Relaxed structures from a DFT study of atomic N adsorbed on Si-terminated Mo5Si3(110)

They can include metastable forms and reference structures, such as a clean host or a free molecule. Learned potentials proposed many of the starting structures, and made any amorphous part.

A slab (Mo30NSi24), relaxed in rev-vdW-DF2 with the first 21 atoms held:
55
Lattice="10.0396 0 0 -0.743 10.012 0 0 0 20" pbc="T T F"
Si 9.141 0.834 6
Si 7.344 2.503 6
Si 5.547 4.172 6
Si 3.75 5.84 6
Si 1.953 7.509 6
Si 0.156 9.178 6
Mo 6.842 0.161 7.01
Mo 1.4 1.508 7.01
Mo 3.248 3.498 7.01
Mo 7.846 4.845 7.01
Mo -0.346 6.835 7.01
Mo 4.251 8.183 7.01
Si 4.121 0.834 7.129
Si 0.527 4.172 7.129
Si 6.973 7.509 7.129
Mo 8.93 2.409 8.058
Mo 5.758 2.597 8.058
Mo 5.335 5.746 8.058
Mo 2.164 5.935 8.058
Mo 1.741 9.083 8.058
Mo 8.61 9.272 8.058
Mo 4.998 0.02 9.432
Si 0.774 0.833 9.378
Si 7.46 0.838 9.38
Mo 3.234 1.659 9.43
Mo 1.403 3.358 9.431
Si 3.875 4.173 9.378
Si 7.236 4.168 9.391
Si 0.284 7.493 9.391
Si 3.622 7.517 9.38
Mo 6.08 8.337 9.423
Mo -0.367 5.002 9.451
Mo 7.84 6.703 9.47
Mo 8.936 2.421 10.716
Mo 5.748 2.594 10.719
Mo 5.363 5.769 10.712
Mo 2.152 5.927 10.716
Mo 1.744 9.094 10.719
Mo 8.588 9.243 10.712
Mo 6.838 0.146 11.742
Mo 1.407 1.548 11.724
Mo 3.209 3.489 11.725
Mo 4.265 8.189 11.742
Si 4.118 0.837 11.841
Si 0.507 4.19 11.811
Mo 7.786 4.832 11.848
Mo -0.337 6.896 11.848
Si 6.895 7.581 11.945
Si 9.143 0.834 12.719
Si 3.75 5.838 12.719
Si 7.323 2.484 12.777
Si 5.486 4.157 12.758
Si 1.97 7.531 12.777
Si 0.166 9.24 12.757
N 8.029 6.529 12.866

A slab (Mo30NSi24), relaxed in rev-vdW-DF2 with the first 21 atoms held:
55
Lattice="10.0396 0 0 -0.743 10.012 0 0 0 20" pbc="T T F"
Si 9.141 0.834 6
Si 7.344 2.503 6
Si 5.547 4.172 6
Si 3.75 5.84 6
Si 1.953 7.509 6
Si 0.156 9.178 6
Mo 6.842 0.161 7.01
Mo 1.4 1.508 7.01
Mo 3.248 3.498 7.01
Mo 7.846 4.845 7.01
Mo -0.346 6.835 7.01
Mo 4.251 8.183 7.01
Si 4.121 0.834 7.129
Si 0.527 4.172 7.129
Si 6.973 7.509 7.129
Mo 8.93 2.409 8.058
Mo 5.758 2.597 8.058
Mo 5.335 5.746 8.058
Mo 2.164 5.935 8.058
Mo 1.741 9.083 8.058
Mo 8.61 9.272 8.058
Mo 5 0.01 9.419
Si 0.761 0.836 9.395
Si 7.465 0.832 9.388
Mo 3.241 1.657 9.427
Mo 1.414 3.361 9.421
Si 3.881 4.173 9.387
Si 7.223 4.159 9.395
Mo -0.347 4.996 9.421
Mo 7.858 6.692 9.427
Si 0.28 7.517 9.387
Si 3.624 7.507 9.39
Mo 6.086 8.324 9.419
Mo 8.948 2.429 10.73
Mo 5.364 5.752 10.744
Mo 2.149 5.918 10.741
Mo 1.745 9.112 10.744
Mo 5.73 2.567 10.771
Mo 8.581 9.242 10.771
Mo 1.458 1.551 11.744
Mo 3.223 3.485 11.741
Mo 7.884 4.906 11.744
Mo -0.358 6.809 11.741
Mo 4.267 8.199 11.739
Mo 6.785 0.099 11.779
Si 4.125 0.83 11.833
Si 0.524 4.168 11.831
Si 6.968 7.512 11.833
Si 9.21 0.855 12.726
Si 7.36 2.573 12.726
Si 5.554 4.168 12.776
Si 3.752 5.843 12.759
Si 1.955 7.511 12.759
Si 0.152 9.185 12.776
N 7.663 1.045 13.548
